Relaxed structures: Pm-3m TmMg(100) on Fm-3m Ag(100)

5 cells of TmMg(100) on 8 of Ag(100), with [02-1] along [001]; the film is strained by −2.3% and −2.3% in the plane and +3.1% along its normal. The learned potential PET-MAD placed the film on the substrate, for up to three pairs of terminations. DFT then relaxed up to 6 Å on each side of the interface, with the rest of the substrate held and the rest of the film rigid, and the same atoms of each slab alone.

The strained slab of Pm-3m TmMg(100) alone (20 Mg and 20 Tm atoms), relaxed in r2SCAN+rVV10:
40
Lattice="5.7737 5.7737 0 -5.7737 5.7737 0 0 0 28" pbc="T T F"
Tm -0.511 1.147 7.379
Tm 0.644 4.611 7.379
Tm -2.821 5.766 7.379
Tm 1.798 8.075 7.379
Tm -1.666 9.23 7.379
Mg 1.798 2.301 9.2
Mg -1.666 3.456 9.2
Mg 2.953 5.766 9.2
Mg -0.511 6.92 9.2
Mg 0.643 10.384 9.2
Tm -0.511 1.147 11.063
Tm 0.644 4.611 11.063
Tm -2.821 5.766 11.063
Tm 1.798 8.075 11.063
Tm -1.666 9.23 11.063
Mg 1.798 2.301 12.984
Mg -1.666 3.456 12.984
Mg 2.953 5.765 12.984
Mg -0.511 6.92 12.984
Mg 0.644 10.384 12.984
Tm -0.511 1.146 14.91
Tm 0.643 4.611 14.91
Tm -2.821 5.765 14.91
Tm 1.798 8.075 14.91
Tm -1.666 9.23 14.91
Mg 1.8 2.3 16.887
Mg -1.664 3.455 16.887
Mg 2.955 5.764 16.887
Mg -0.509 6.919 16.887
Mg 0.645 10.383 16.887
Tm -0.511 1.146 18.895
Tm 0.644 4.61 18.895
Tm -2.82 5.765 18.895
Tm 1.799 8.074 18.895
Tm -1.666 9.229 18.895
Mg 1.8 2.3 20.952
Mg -1.665 3.454 20.952
Mg 2.954 5.764 20.952
Mg -0.51 6.919 20.952
Mg 0.645 10.383 20.952

The interface (48 Ag, 20 Mg and 20 Tm atoms), relaxed in r2SCAN+rVV10:
88
Lattice="5.7737 5.7737 0 -5.7737 5.7737 0 0 0 40.32" pbc="T T F"
Ag -1.446 1.445 7.075
Ag 1.441 1.445 7.075
Ag -4.333 4.332 7.075
Ag -1.446 4.332 7.075
Ag 1.441 4.332 7.075
Ag 4.328 4.332 7.075
Ag -1.446 7.219 7.075
Ag 1.441 7.219 7.075
Ag -0.002 2.887 9.083
Ag 2.885 2.887 9.083
Ag -2.889 5.774 9.083
Ag -0.002 5.774 9.083
Ag 2.885 5.774 9.083
Ag 5.772 5.774 9.083
Ag -0.002 8.661 9.083
Ag 2.885 8.661 9.083
Ag -1.443 1.445 11.129
Ag 1.444 1.445 11.129
Ag -4.33 4.332 11.129
Ag -1.443 4.332 11.129
Ag 1.444 4.332 11.129
Ag 4.331 4.332 11.129
Ag -1.443 7.219 11.129
Ag 1.444 7.219 11.129
Ag -2.878 2.886 13.142
Ag 2.871 2.878 13.142
Ag -0.009 2.916 13.162
Ag -2.855 5.79 13.158
Ag 0.011 5.773 13.181
Ag 2.86 5.769 13.164
Ag 5.764 5.782 13.167
Ag 0.009 8.63 13.158
Ag 1.441 1.503 15.145
Ag -4.269 4.319 15.087
Ag 4.272 7.269 15.147
Ag -1.501 10.028 15.096
Ag 1.391 4.327 15.286
Ag -1.403 4.383 15.266
Ag -1.392 7.199 15.251
Ag 1.462 7.168 15.255
Ag 5.708 5.719 16.904
Ag -2.871 2.975 17.238
Ag -2.998 5.856 17.216
Ag 0.121 8.75 17.184
Ag 2.973 5.652 17.282
Ag -2.868 8.632 17.255
Ag -0.104 2.774 17.379
Ag 0.057 5.834 17.564
Mg -5.07 6.365 19.236
Mg 1.41 3.882 19.322
Mg -1.878 4.68 19.312
Mg 2.187 7.187 19.292
Mg -1.151 7.895 19.295
Tm 3.778 4.861 21.241
Tm 1.393 9.512 21.337
Tm -0.891 2.502 21.409
Tm 0.231 5.981 21.524
Tm -3.196 7.171 21.58
Mg 1.439 3.722 23.297
Mg -2.066 4.794 23.31
Mg -5.542 5.975 23.31
Mg 2.575 7.158 23.269
Mg -0.884 8.366 23.301
Tm -0.896 2.538 25.139
Tm 3.723 4.848 25.139
Tm 0.259 6.003 25.139
Tm -3.206 7.157 25.139
Tm 1.414 9.467 25.139
Mg 1.414 3.693 27.064
Mg -2.051 4.848 27.064
Mg -5.515 6.003 27.064
Mg 2.568 7.157 27.064
Mg -0.896 8.312 27.064
Tm -0.9 2.539 29.059
Tm 3.719 4.849 29.059
Tm 0.255 6.003 29.059
Tm -3.209 7.158 29.059
Tm 1.41 9.468 29.059
Mg 1.414 3.695 31.053
Mg -2.05 4.85 31.053
Mg -5.514 6.005 31.053
Mg 2.569 7.159 31.053
Mg -0.895 8.314 31.053
Tm -0.896 2.539 32.998
Tm 3.724 4.849 32.998
Tm 0.259 6.003 32.998
Tm -3.205 7.158 32.998
Tm 1.414 9.468 32.998

The strained slab of Pm-3m TmMg(100) alone (20 Mg and 20 Tm atoms), relaxed in r2SCAN+rVV10:
40
Lattice="5.7737 5.7737 0 -5.7737 5.7737 0 0 0 28" pbc="T T F"
Mg 1.402 3.684 7.049
Mg -2.063 4.839 7.049
Mg -5.527 5.994 7.049
Mg 2.556 7.148 7.049
Mg -0.908 8.303 7.049
Tm -0.909 2.53 9.107
Tm 3.71 4.84 9.107
Tm 0.246 5.994 9.107
Tm -3.219 7.149 9.107
Tm 1.4 9.459 9.107
Mg 1.403 3.685 11.115
Mg -2.062 4.84 11.115
Mg -5.526 5.994 11.115
Mg 2.557 7.149 11.115
Mg -0.907 8.304 11.115
Tm -0.909 2.531 13.091
Tm 3.71 4.84 13.091
Tm 0.245 5.995 13.091
Tm -3.219 7.15 13.091
Tm 1.4 9.459 13.091
Mg 1.4 3.685 15.017
Mg -2.064 4.84 15.017
Mg -5.528 5.995 15.017
Mg 2.555 7.15 15.017
Mg -0.909 8.304 15.017
Tm -0.913 2.532 17.012
Tm 3.706 4.841 17.012
Tm 0.242 5.996 17.012
Tm -3.223 7.151 17.012
Tm 1.396 9.46 17.012
Mg 1.401 3.688 19.006
Mg -2.063 4.842 19.006
Mg -5.527 5.997 19.006
Mg 2.556 7.152 19.006
Mg -0.908 8.307 19.006
Tm -0.909 2.532 20.951
Tm 3.71 4.841 20.951
Tm 0.246 5.996 20.951
Tm -3.218 7.151 20.951
Tm 1.401 9.46 20.951
